Relaxed structures: Sn(100) on TiO2-ended BaTiO3(001) (cubic perovskite structure)

The metal film is strained to fit the substrate, and the learned potential PET-MAD placed it. DFT then relaxed the substrate's upper half and the film's two nearest planes, with the rest of the film rigid.

The substrate's slab alone (18 Ba, 54 O and 18 Ti atoms), relaxed in r2SCAN+rVV10:
90
Lattice="3.9824 7.9648 0 -7.9648 7.9648 0 0 0 32.5646" pbc="T T F"
Ba -3.976 3.989 5.522
Ba 0.006 3.989 5.522
O -1.995 5.97 5.5
O 1.987 5.97 5.5
Ba -7.959 7.972 5.522
Ba -3.976 7.972 5.522
Ba 0.006 7.972 5.522
O -5.977 9.952 5.5
O -1.995 9.952 5.5
O 1.987 9.952 5.5
Ba -3.976 11.954 5.522
O -1.995 13.934 5.5
Ti -1.978 2.006 7.387
O -0.008 1.987 7.413
O -1.995 3.974 7.413
O 1.987 3.974 7.413
Ti -5.96 5.988 7.387
O -3.99 5.969 7.413
Ti -1.978 5.988 7.387
O -0.008 5.969 7.413
Ti 2.004 5.988 7.387
O -5.977 7.957 7.413
O -1.995 7.957 7.413
O 1.987 7.957 7.413
Ti -5.96 9.97 7.387
O -3.99 9.952 7.413
Ti -1.978 9.97 7.387
O -0.008 9.952 7.413
O -1.995 11.939 7.413
O -3.99 13.934 7.413
Ba 0 0 9.457
O -1.991 1.991 9.457
Ba -3.982 3.982 9.457
Ba 0 3.982 9.457
O -5.974 5.974 9.457
O -1.991 5.974 9.457
O 1.991 5.974 9.457
Ba -3.982 7.965 9.457
Ba 0 7.965 9.457
O -5.974 9.956 9.457
O -1.991 9.956 9.457
Ba -3.982 11.947 9.457
O 0.049 2.018 11.434
O -1.966 4.031 11.436
O 2.017 4.032 11.436
Ti -2.06 5.905 11.412
Ti 1.923 5.908 11.411
O -3.932 6.001 11.434
O 0.049 6 11.435
O -5.946 8.016 11.436
O -1.964 8.016 11.435
O 2.018 8.013 11.436
Ti -6.04 9.888 11.412
Ti -2.058 9.886 11.411
Ti 1.925 9.89 11.411
O -3.93 9.984 11.434
O 0.05 9.983 11.434
O -1.965 12 11.436
Ti -2.06 13.868 11.411
O -3.933 13.966 11.434
O -1.982 2.014 13.444
O -5.96 5.997 13.445
O -1.978 5.998 13.443
O 2.006 5.997 13.445
O -5.964 9.979 13.444
O -1.981 9.98 13.444
Ba -0.013 3.966 13.522
Ba -3.98 7.95 13.521
Ba 0.003 7.949 13.52
Ba -3.996 11.931 13.521
Ba -0.013 11.931 13.52
Ba -3.979 15.914 13.521
Ti -1.894 1.913 15.317
Ti -2.088 5.897 15.317
Ti 1.896 5.898 15.317
Ti -5.874 9.88 15.318
Ti -1.892 9.882 15.317
Ti -2.085 13.862 15.317
O -0.06 2.055 15.438
O -1.989 4.087 15.443
O 1.994 4.084 15.444
O -3.916 6.037 15.435
O 0.068 6.037 15.435
O -5.969 8.069 15.444
O -1.988 8.068 15.444
O 1.995 8.067 15.443
O -4.041 10.02 15.436
O -0.057 10.019 15.437
O -1.987 12.049 15.444
O -3.913 14.003 15.437

The strained film alone (40 Sn atoms), relaxed in r2SCAN+rVV10:
40
Lattice="3.9824 7.9648 0 -7.9648 7.9648 0 0 0 32.5646" pbc="T T F"
Sn -0.453 1.628 18.198
Sn -1.284 4.794 18.206
Sn -4.375 5.035 18.219
Sn 1.198 6.607 18.219
Sn -2.069 7.984 18.2
Sn -5.166 8.21 18.207
Sn 0.403 9.804 18.207
Sn -2.858 11.175 18.216
Sn -5.948 11.389 18.233
Sn -3.687 14.378 18.183
Sn -0.397 1.07 21.098
Sn 1.908 4.006 21.109
Sn -1.185 4.263 21.107
Sn -4.47 5.603 21.114
Sn 1.105 7.189 21.11
Sn -1.989 7.436 21.099
Sn -5.267 8.784 21.108
Sn 0.322 10.376 21.106
Sn -2.776 10.607 21.111
Sn -3.583 13.815 21.099
Sn -0.537 1.738 24.05
Sn -4.32 4.924 24.05
Sn -1.333 4.924 24.05
Sn 1.255 6.517 24.05
Sn -5.116 8.11 24.05
Sn -2.13 8.11 24.05
Sn 0.459 9.703 24.05
Sn -5.913 11.296 24.05
Sn -2.926 11.296 24.05
Sn -3.722 14.482 24.05
Sn -0.337 0.942 26.984
Sn -1.134 4.128 26.984
Sn 1.853 4.128 26.984
Sn -4.519 5.721 26.984
Sn -1.93 7.314 26.984
Sn 1.056 7.314 26.984
Sn -5.315 8.906 26.984
Sn -2.727 10.5 26.984
Sn 0.26 10.499 26.984
Sn -3.523 13.685 26.984

The substrate's slab alone (18 Ba, 54 O and 18 Ti atoms), relaxed in r2SCAN+rVV10:
90
Lattice="3.9824 7.9648 0 -7.9648 7.9648 0 0 0 32.5646" pbc="T T F"
Ba -3.976 3.989 5.522
Ba 0.006 3.989 5.522
O -1.995 5.97 5.5
O 1.987 5.97 5.5
Ba -7.959 7.972 5.522
Ba -3.976 7.972 5.522
Ba 0.006 7.972 5.522
O -5.977 9.952 5.5
O -1.995 9.952 5.5
O 1.987 9.952 5.5
Ba -3.976 11.954 5.522
O -1.995 13.934 5.5
Ti -1.978 2.006 7.387
O -0.008 1.987 7.413
O -1.995 3.974 7.413
O 1.987 3.974 7.413
Ti -5.96 5.988 7.387
O -3.99 5.969 7.413
Ti -1.978 5.988 7.387
O -0.008 5.969 7.413
Ti 2.004 5.988 7.387
O -5.977 7.957 7.413
O -1.995 7.957 7.413
O 1.987 7.957 7.413
Ti -5.96 9.97 7.387
O -3.99 9.952 7.413
Ti -1.978 9.97 7.387
O -0.008 9.952 7.413
O -1.995 11.939 7.413
O -3.99 13.934 7.413
Ba 0 0 9.457
O -1.991 1.991 9.457
Ba -3.982 3.982 9.457
Ba 0 3.982 9.457
O -5.974 5.974 9.457
O -1.991 5.974 9.457
O 1.991 5.974 9.457
Ba -3.982 7.965 9.457
Ba 0 7.965 9.457
O -5.974 9.956 9.457
O -1.991 9.956 9.457
Ba -3.982 11.947 9.457
Ti -1.984 1.983 11.405
O -0.005 1.992 11.428
O -1.993 3.987 11.428
O 1.989 3.987 11.428
Ti -5.966 5.966 11.405
O -3.988 5.975 11.428
Ti -1.984 5.966 11.405
O -0.005 5.975 11.428
Ti 1.998 5.966 11.405
O -5.976 7.969 11.428
O -1.993 7.969 11.428
O 1.989 7.97 11.428
Ti -5.966 9.948 11.405
Ti -1.984 9.948 11.405
O -3.988 9.957 11.428
O -0.005 9.957 11.428
O -1.993 11.952 11.428
O -3.988 13.94 11.428
O -2.004 2.003 13.433
O -5.986 5.985 13.433
O -2.004 5.985 13.433
O 1.979 5.985 13.433
O -5.986 9.967 13.433
O -2.004 9.967 13.433
Ba -3.972 3.971 13.506
Ba 0.011 3.971 13.506
Ba -7.954 7.953 13.506
Ba -3.972 7.953 13.506
Ba 0.011 7.953 13.506
Ba -3.972 11.936 13.506
Ti -1.914 5.895 15.311
Ti 2.069 5.895 15.311
Ti -5.896 9.877 15.311
Ti -1.914 9.877 15.311
Ti 2.069 9.877 15.311
Ti -1.914 13.86 15.311
O -0.1 2.05 15.434
O -2.051 4.081 15.434
O 1.931 4.081 15.434
O -4.082 6.033 15.434
O -0.1 6.033 15.434
O -6.034 8.064 15.434
O -2.051 8.064 15.434
O 1.931 8.064 15.434
O -4.082 10.015 15.434
O -0.1 10.015 15.434
O -2.051 12.046 15.434
O -4.082 13.998 15.434

The strained film alone (40 Sn atoms), relaxed in r2SCAN+rVV10:
40
Lattice="3.9824 7.9648 0 -7.9648 7.9648 0 0 0 32.5646" pbc="T T F"
Sn -0.051 1.567 17.773
Sn -0.847 4.753 17.773
Sn -3.91 4.897 17.772
Sn 1.666 6.489 17.772
Sn -1.644 7.939 17.773
Sn -4.706 8.082 17.772
Sn 0.869 9.675 17.772
Sn -2.44 11.124 17.773
Sn -5.503 11.268 17.772
Sn -3.237 14.31 17.773
Sn 0.079 0.979 20.676
Sn -0.718 4.165 20.675
Sn -4.015 5.491 20.675
Sn 1.56 7.084 20.675
Sn -1.514 7.351 20.675
Sn -4.812 8.677 20.675
Sn 0.763 10.27 20.675
Sn -2.311 10.537 20.675
Sn -5.608 11.863 20.675
Sn -3.107 13.723 20.675
Sn -0.086 1.635 23.605
Sn -3.87 4.821 23.605
Sn -0.883 4.821 23.605
Sn 1.706 6.414 23.605
Sn -4.666 8.007 23.605
Sn -1.679 8.007 23.605
Sn 0.909 9.6 23.605
Sn -5.462 11.193 23.605
Sn -2.476 11.193 23.605
Sn -3.272 14.379 23.605
Sn 0.113 0.839 26.539
Sn -0.683 4.025 26.539
Sn -4.069 5.618 26.539
Sn -1.48 7.211 26.539
Sn 1.507 7.211 26.539
Sn -4.865 8.804 26.539
Sn -2.276 10.397 26.539
Sn 0.71 10.396 26.539
Sn -5.662 11.989 26.539
Sn -3.073 13.582 26.539
